Relaxed crystal structures

SrHg2Sb (Cmcm), relaxed in r2SCAN:
{"group": "Cmcm", "cell": {"a": 6.542, "b": 13.381, "c": 5.169}, "sites": [["Sr", "4c", 0, 0.1929, 0.25], ["Hg", "8g", 0.2348, 0.9273, 0.25], ["Sb", "4c", 0, 0.6336, 0.25]]}

SrZnSb2 (P4/nmm), relaxed in r2SCAN:
{"group": "P4/nmm", "origin": 2, "cell": {"a": 4.399, "c": 11.574}, "sites": [["Sr", "2c", 0.25, 0.25, 0.2299], ["Zn", "2b", 0.75, 0.25, 0.5], ["Sb", "2a", 0.75, 0.25, 0], ["Sb", "2c", 0.25, 0.25, 0.6432]]}

SrNbN2 (P4/nmm), relaxed in r2SCAN:
{"group": "P4/nmm", "origin": 2, "cell": {"a": 3.997, "c": 7.928}, "sites": [["Sr", "2c", 0.25, 0.25, 0.8464], ["Nb", "2c", 0.25, 0.25, 0.4132], ["N", "2c", 0.25, 0.25, 0.1732], ["N", "2b", 0.75, 0.25, 0.5]]}

SrLaTe2 (P4/nmm), relaxed in PBE:
{"group": "P4/nmm", "origin": 2, "cell": {"a": 4.638, "c": 13.26}, "sites": [["La", "2c", 0.25, 0.25, 0.1169], ["Te", "2c", 0.25, 0.25, 0.37], ["Sr", "2c", 0.25, 0.25, 0.6243], ["Te", "2c", 0.25, 0.25, 0.8721]]}

SrYS2 (P4/nmm), relaxed in PBE:
{"group": "P4/nmm", "origin": 2, "cell": {"a": 4.076, "c": 11.58}, "sites": [["Y", "2c", 0.25, 0.25, 0.117], ["S", "2c", 0.25, 0.25, 0.3633], ["Sr", "2c", 0.25, 0.25, 0.6294], ["S", "2c", 0.25, 0.25, 0.8805]]}

SrLaO2 (P4/nmm), relaxed in r2SCAN:
{"group": "P4/nmm", "origin": 2, "cell": {"a": 3.635, "c": 10.347}, "sites": [["La", "2c", 0.25, 0.25, 0.1192], ["O", "2c", 0.25, 0.25, 0.3718], ["Sr", "2c", 0.25, 0.25, 0.6238], ["O", "2c", 0.25, 0.25, 0.8666]]}

SrLaSe2 (P4/nmm), relaxed in r2SCAN:
{"group": "P4/nmm", "origin": 2, "cell": {"a": 4.353, "c": 12.431}, "sites": [["La", "2c", 0.25, 0.25, 0.1172], ["Se", "2c", 0.25, 0.25, 0.3711], ["Sr", "2c", 0.25, 0.25, 0.6246], ["Se", "2c", 0.25, 0.25, 0.871]]}

SrCdBi2 (I4/mmm), relaxed in PBE:
{"group": "I4/mmm", "cell": {"a": 4.701, "c": 23.15}, "sites": [["Sr", "4e", 0, 0, 0.1165], ["Cd", "4d", 0, 0.5, 0.25], ["Bi", "4c", 0, 0.5, 0], ["Bi", "4e", 0, 0, 0.3373]]}
